Relaxed structures from a DFT study of atomic O adsorbed on bare tetragonal W2N(001), of the β-Mo2N type

They can include metastable forms and reference structures, such as a clean host or a free molecule. Learned potentials proposed many of the starting structures, and made any amorphous part.

A slab (N32OW64), relaxed in r2SCAN+rVV10 with the first 48 atoms held:
97
Lattice="12.1025 0 0 0 12.1025 0 0 0 23" pbc="T T F"
W 3.026 0 5
W 9.077 0 5
W 0 3.026 5
W 6.051 3.026 5
W 3.026 6.051 5
W 9.077 6.051 5
W 0 9.077 5
W 6.051 9.077 5
N 4.538 1.513 5.143
N 10.59 1.513 5.143
N 1.513 4.538 5.143
N 7.564 4.538 5.143
N 4.538 7.564 5.143
N 10.59 7.564 5.143
N 1.513 10.59 5.143
N 7.564 10.59 5.143
W 0 0 5.286
W 6.051 0 5.286
W 3.026 3.026 5.286
W 9.077 3.026 5.286
W 0 6.051 5.286
W 6.051 6.051 5.286
W 3.026 9.077 5.286
W 9.077 9.077 5.286
W 1.513 1.513 6.96
W 7.564 1.513 6.96
W 4.538 4.538 6.96
W 10.59 4.538 6.96
W 1.513 7.564 6.96
W 7.564 7.564 6.96
W 4.538 10.59 6.96
W 10.59 10.59 6.96
N 3.026 0 7.103
N 9.077 0 7.103
N 0 3.026 7.103
N 6.051 3.026 7.103
N 3.026 6.051 7.103
N 9.077 6.051 7.103
N 0 9.077 7.103
N 6.051 9.077 7.103
W 4.538 1.513 7.246
W 10.59 1.513 7.246
W 1.513 4.538 7.246
W 7.564 4.538 7.246
W 4.538 7.564 7.246
W 10.59 7.564 7.246
W 1.513 10.59 7.246
W 7.564 10.59 7.246
W 0.007 0.007 9.03
W 9.069 9.07 9.029
W 6.061 0 9.147
N 1.514 1.513 9.065
N 7.563 1.512 9.077
W 9.076 3.015 9.147
N 4.539 4.539 9.088
N 10.589 4.538 9.073
W -0.001 6.061 9.147
N 1.513 7.563 9.077
N 7.564 7.564 9.065
W 3.014 9.077 9.147
N 4.538 10.589 9.073
N 10.59 10.59 9.097
W 3.02 3.02 9.152
W 6.057 6.057 9.152
W 6.052 3.025 9.345
W 12.101 3.024 9.335
W 3.025 6.051 9.345
W 9.079 6.051 9.335
W 6.053 9.079 9.335
W 3.025 12.101 9.335
W 12.085 9.095 9.357
W 9.095 12.084 9.356
W 4.553 1.502 10.977
W 10.623 1.515 10.956
W 7.574 4.524 10.977
W 1.502 4.553 10.977
W 4.524 7.574 10.977
W 10.556 7.558 10.956
W 1.519 10.623 10.956
W 7.561 10.556 10.956
W 7.574 1.503 11.08
W 1.585 1.585 11.078
W 4.539 4.538 11.09
W 10.59 4.536 11.075
W 7.493 7.493 11.078
W 1.505 7.572 11.08
W 4.541 10.589 11.075
N 0.029 0.029 11.173
N 9.049 9.049 11.171
N 9.085 3.02 11.359
N 3.055 3.054 11.386
N 6.024 6.023 11.386
N 12.094 6.056 11.358
N 3.021 9.085 11.358
W 10.597 10.582 11.381
N 6.057 12.095 11.358
O 10.616 10.559 13.093

A slab (N32OW64), relaxed in rev-vdW-DF2 with the first 48 atoms held:
97
Lattice="12.1522 0 0 0 12.1522 0 0 0 23.0943" pbc="T T F"
W 3.038 0 5.02
W 9.114 0 5.02
W 0 3.038 5.02
W 6.076 3.038 5.02
W 3.038 6.076 5.02
W 9.114 6.076 5.02
W 0 9.114 5.02
W 6.076 9.114 5.02
N 4.557 1.519 5.164
N 10.633 1.519 5.164
N 1.519 4.557 5.164
N 7.595 4.557 5.164
N 4.557 7.595 5.164
N 10.633 7.595 5.164
N 1.519 10.633 5.164
N 7.595 10.633 5.164
W 0 0 5.308
W 6.076 0 5.308
W 3.038 3.038 5.308
W 9.114 3.038 5.308
W 0 6.076 5.308
W 6.076 6.076 5.308
W 3.038 9.114 5.308
W 9.114 9.114 5.308
W 1.519 1.519 6.989
W 7.595 1.519 6.989
W 4.557 4.557 6.989
W 10.633 4.557 6.989
W 1.519 7.595 6.989
W 7.595 7.595 6.989
W 4.557 10.633 6.989
W 10.633 10.633 6.989
N 3.038 0 7.132
N 9.114 0 7.132
N 0 3.038 7.132
N 6.076 3.038 7.132
N 3.038 6.076 7.132
N 9.114 6.076 7.132
N 0 9.114 7.132
N 6.076 9.114 7.132
W 4.557 1.519 7.276
W 10.633 1.519 7.276
W 1.519 4.557 7.276
W 7.595 4.557 7.276
W 4.557 7.595 7.276
W 10.633 7.595 7.276
W 1.519 10.633 7.276
W 7.595 10.633 7.276
W 0.01 0.01 9.078
N 1.523 1.523 9.107
N 7.596 1.518 9.121
N 4.557 4.557 9.128
N 10.633 4.557 9.116
N 1.518 7.596 9.121
N 7.592 7.591 9.107
W 9.104 9.104 9.077
N 4.557 10.633 9.116
N 10.633 10.634 9.137
W 3.034 3.035 9.19
W 9.116 3.026 9.185
W 6.079 6.079 9.19
W 12.15 6.088 9.185
W 3.026 9.116 9.185
W 6.088 12.15 9.185
W 6.078 3.036 9.387
W 12.147 3.035 9.38
W 3.036 6.078 9.388
W 9.119 6.079 9.38
W 6.079 9.119 9.38
W 12.132 9.134 9.402
W 3.035 12.147 9.38
W 9.135 12.132 9.402
W 4.568 1.512 11.037
W 10.665 1.523 11.02
W 7.602 4.546 11.037
W 1.512 4.567 11.037
W 4.546 7.602 11.037
W 10.601 7.59 11.02
W 7.591 10.601 11.02
W 1.524 10.665 11.02
W 7.603 1.51 11.134
W 1.582 1.582 11.132
W 4.558 4.557 11.142
W 10.634 4.556 11.129
W 7.532 7.532 11.132
W 1.51 7.603 11.134
W 4.558 10.633 11.129
N 0.027 0.027 11.226
N 9.087 9.087 11.225
N 9.121 3.034 11.395
N 3.062 3.062 11.422
N 6.052 6.052 11.422
N 12.145 6.08 11.395
N 3.034 9.121 11.395
W 10.634 10.633 11.436
N 6.08 12.145 11.396
O 10.631 10.635 13.16

A slab (N32OW64), relaxed in vdW-DF2 with the first 48 atoms held:
97
Lattice="12.4571 0 0 0 12.4571 0 0 0 23.6739" pbc="T T F"
W 3.115 0 5.146
W 9.343 0 5.146
W 0 3.115 5.146
W 6.228 3.115 5.146
W 3.115 6.228 5.146
W 9.343 6.228 5.146
W 0 9.343 5.146
W 6.228 9.343 5.146
N 4.671 1.557 5.294
N 10.9 1.557 5.294
N 1.557 4.671 5.294
N 7.786 4.671 5.294
N 4.671 7.786 5.294
N 10.9 7.786 5.294
N 1.557 10.9 5.294
N 7.786 10.9 5.294
W 0 0 5.441
W 6.228 0 5.441
W 3.115 3.115 5.441
W 9.343 3.115 5.441
W 0 6.228 5.441
W 6.228 6.228 5.441
W 3.115 9.343 5.441
W 9.343 9.343 5.441
W 1.557 1.557 7.164
W 7.786 1.557 7.164
W 4.671 4.671 7.164
W 10.9 4.671 7.164
W 1.557 7.786 7.164
W 7.786 7.786 7.164
W 4.671 10.9 7.164
W 10.9 10.9 7.164
N 3.115 0 7.311
N 9.343 0 7.311
N 0 3.115 7.311
N 6.228 3.115 7.311
N 3.115 6.228 7.311
N 9.343 6.228 7.311
N 0 9.343 7.311
N 6.228 9.343 7.311
W 4.671 1.557 7.458
W 10.9 1.557 7.458
W 1.557 4.671 7.458
W 7.786 4.671 7.458
W 4.671 7.786 7.458
W 10.9 7.786 7.458
W 1.557 10.9 7.458
W 7.786 10.9 7.458
W 0.008 0.008 9.258
W 9.335 9.335 9.258
N 1.546 1.546 9.354
N 7.786 1.557 9.36
W 3.106 3.106 9.422
W 9.346 3.097 9.41
N 4.671 4.672 9.376
N 10.9 4.671 9.354
W 6.237 6.237 9.422
W 12.454 6.247 9.411
N 1.557 7.786 9.36
N 7.797 7.797 9.354
W 3.097 9.346 9.411
N 4.671 10.9 9.354
N 10.9 10.9 9.389
W 6.246 12.454 9.41
W 3.117 0.004 9.667
W 0.004 3.118 9.666
W 6.231 3.113 9.676
W 3.113 6.231 9.676
W 9.339 6.226 9.666
W 6.226 9.34 9.666
W 12.432 9.369 9.688
W 9.369 12.432 9.687
W 4.695 1.54 11.33
W 10.947 1.55 11.307
W 7.804 4.648 11.33
W 1.539 4.695 11.33
W 4.648 7.804 11.33
W 10.853 7.794 11.307
W 1.549 10.947 11.307
W 7.793 10.853 11.307
W 7.805 1.537 11.431
W 1.673 1.673 11.441
W 4.672 4.672 11.447
W 10.901 4.672 11.423
W 7.671 7.671 11.44
W 1.538 7.805 11.431
W 4.672 10.9 11.423
N 0.031 0.032 11.46
N 9.311 9.312 11.46
N 9.352 3.11 11.681
N 3.163 3.163 11.743
N 6.18 6.181 11.743
N 12.448 6.235 11.682
N 3.109 9.353 11.681
N 6.234 12.449 11.681
W 10.899 10.9 11.767
O 10.899 10.902 13.508

A slab (N32OW64), relaxed in RPBE with the first 48 atoms held:
97
Lattice="12.2417 0 0 0 12.2417 0 0 0 23.2645" pbc="T T F"
W 3.061 0 5.057
W 9.181 0 5.057
W 0 3.061 5.057
W 6.121 3.061 5.057
W 3.061 6.121 5.057
W 9.181 6.121 5.057
W 0 9.181 5.057
W 6.121 9.181 5.057
N 4.59 1.53 5.202
N 10.712 1.53 5.202
N 1.53 4.59 5.202
N 7.651 4.59 5.202
N 4.59 7.651 5.202
N 10.712 7.651 5.202
N 1.53 10.712 5.202
N 7.651 10.712 5.202
W 0 0 5.347
W 6.121 0 5.347
W 3.061 3.061 5.347
W 9.181 3.061 5.347
W 0 6.121 5.347
W 6.121 6.121 5.347
W 3.061 9.181 5.347
W 9.181 9.181 5.347
W 1.53 1.53 7.04
W 7.651 1.53 7.04
W 4.59 4.59 7.04
W 10.712 4.59 7.04
W 1.53 7.651 7.04
W 7.651 7.651 7.04
W 4.59 10.712 7.04
W 10.712 10.712 7.04
N 3.061 0 7.185
N 9.181 0 7.185
N 0 3.061 7.185
N 6.121 3.061 7.185
N 3.061 6.121 7.185
N 9.181 6.121 7.185
N 0 9.181 7.185
N 6.121 9.181 7.185
W 4.59 1.53 7.329
W 10.712 1.53 7.329
W 1.53 4.59 7.329
W 7.651 4.59 7.329
W 4.59 7.651 7.329
W 10.712 7.651 7.329
W 1.53 10.712 7.329
W 7.651 10.712 7.329
W 0.009 0.009 9.164
N 1.537 1.537 9.174
N 7.652 1.528 9.19
N 4.591 4.591 9.198
N 10.711 4.59 9.185
N 7.645 7.645 9.174
N 1.528 7.652 9.19
W 9.172 9.172 9.163
N 4.59 10.711 9.185
N 10.712 10.711 9.206
W 9.184 3.047 9.266
W 3.059 3.059 9.265
W 6.122 6.123 9.266
W 12.239 6.133 9.266
W 3.047 9.184 9.266
W 6.133 12.239 9.266
W 6.124 3.057 9.462
W 12.239 3.059 9.452
W 3.058 6.123 9.461
W 9.185 6.122 9.451
W 6.122 9.185 9.451
W 12.219 9.204 9.478
W 3.059 12.239 9.452
W 9.204 12.219 9.478
W 4.604 1.521 11.114
W 10.745 1.536 11.098
W 1.522 4.605 11.114
W 7.66 4.577 11.113
W 10.676 7.644 11.096
W 4.576 7.66 11.114
W 1.537 10.746 11.097
W 7.644 10.677 11.097
W 7.66 1.52 11.211
W 1.597 1.597 11.206
W 4.59 4.592 11.22
W 10.712 4.59 11.206
W 7.586 7.585 11.205
W 1.523 7.658 11.211
W 4.59 10.711 11.206
N 0.031 0.031 11.336
N 9.15 9.15 11.337
N 3.085 3.084 11.525
N 9.188 3.056 11.505
N 6.097 6.097 11.524
N 12.234 6.125 11.505
N 3.055 9.189 11.505
W 10.71 10.712 11.53
N 6.125 12.234 11.505
O 10.709 10.713 13.261
